Relaxed structures: Cmc21 HfGeTe4(010) on F-43m GaN(110)

2 cells of HfGeTe4(010) on 6 of GaN(110), with [100] along [1-1-1]; the film is strained by −0.2% and −2.2% in the plane and +1.3% along its normal. The learned potential PET-MAD placed the film on the substrate, for up to three pairs of terminations. DFT then relaxed up to 6 Å on each side of the interface, with the rest of the substrate held and the rest of the film rigid, and the same atoms of each slab alone.

The strained slab of Cmc21 HfGeTe4(010) alone (12 Ge, 12 Hf and 48 Te atoms), relaxed in r2SCAN+rVV10:
72
Lattice="6.359 4.4965 0 -6.359 8.993 0 0 0 38.4" pbc="T T F"
Te -1.571 6.022 7.268
Te 1.608 8.27 7.268
Te -0.168 4.039 8.527
Te 3.012 6.287 8.527
Te -4.7 7.073 8.856
Te -1.521 9.321 8.856
Hf -2.948 4.597 9.425
Hf 0.231 6.845 9.425
Te -0.263 0.801 10.573
Te 2.916 3.049 10.573
Ge -3.346 8.53 10.639
Ge -0.167 10.778 10.64
Ge -1.75 2.906 11.35
Ge 1.429 5.155 11.35
Te -1.859 6.429 11.443
Te 1.321 8.678 11.443
Hf -4.541 10.221 12.592
Hf -1.361 12.469 12.592
Te 0.075 3.698 13.125
Te 3.254 5.946 13.125
Te -4.935 7.394 13.432
Te -1.755 9.642 13.432
Te 0.052 0.363 14.78
Te 3.232 2.611 14.78
Te -3.124 4.866 15.417
Te 0.056 7.114 15.417
Te -1.764 2.893 16.763
Te 1.416 5.141 16.763
Te -3.103 8.205 17.071
Te 0.076 10.453 17.071
Hf -1.363 5.745 17.603
Hf 1.816 7.994 17.603
Te 1.328 1.935 18.772
Te 4.508 4.184 18.772
Ge -4.933 7.405 18.852
Ge -1.753 9.654 18.852
Ge -0.17 4.026 19.547
Ge 3.009 6.274 19.547
Te -3.437 5.31 19.628
Te -0.258 7.558 19.628
Hf -6.132 9.113 20.794
Hf -2.952 11.361 20.794
Te -1.515 2.574 21.326
Te 1.664 4.822 21.326
Te -3.345 8.518 21.633
Te -0.165 10.766 21.633
Te 1.642 1.487 22.98
Te 4.822 3.735 22.98
Te -1.534 5.99 23.618
Te 1.645 8.238 23.618
Te -0.174 4.017 24.964
Te 3.006 6.265 24.964
Te -4.693 7.081 25.272
Te -1.513 9.329 25.272
Hf -2.953 4.621 25.804
Hf 0.226 6.87 25.804
Te -0.275 0.822 26.941
Te 2.905 3.07 26.941
Ge -3.345 8.546 27.039
Ge -0.166 10.794 27.039
Ge -1.761 2.927 27.741
Ge 1.418 5.176 27.741
Te -1.86 6.447 27.822
Te 1.319 8.695 27.822
Hf -4.539 10.225 28.96
Hf -1.36 12.473 28.96
Te 0.062 3.72 29.524
Te 3.241 5.968 29.524
Te -4.934 7.402 29.854
Te -1.755 9.65 29.854
Te 0.024 0.41 31.112
Te 3.203 2.658 31.112
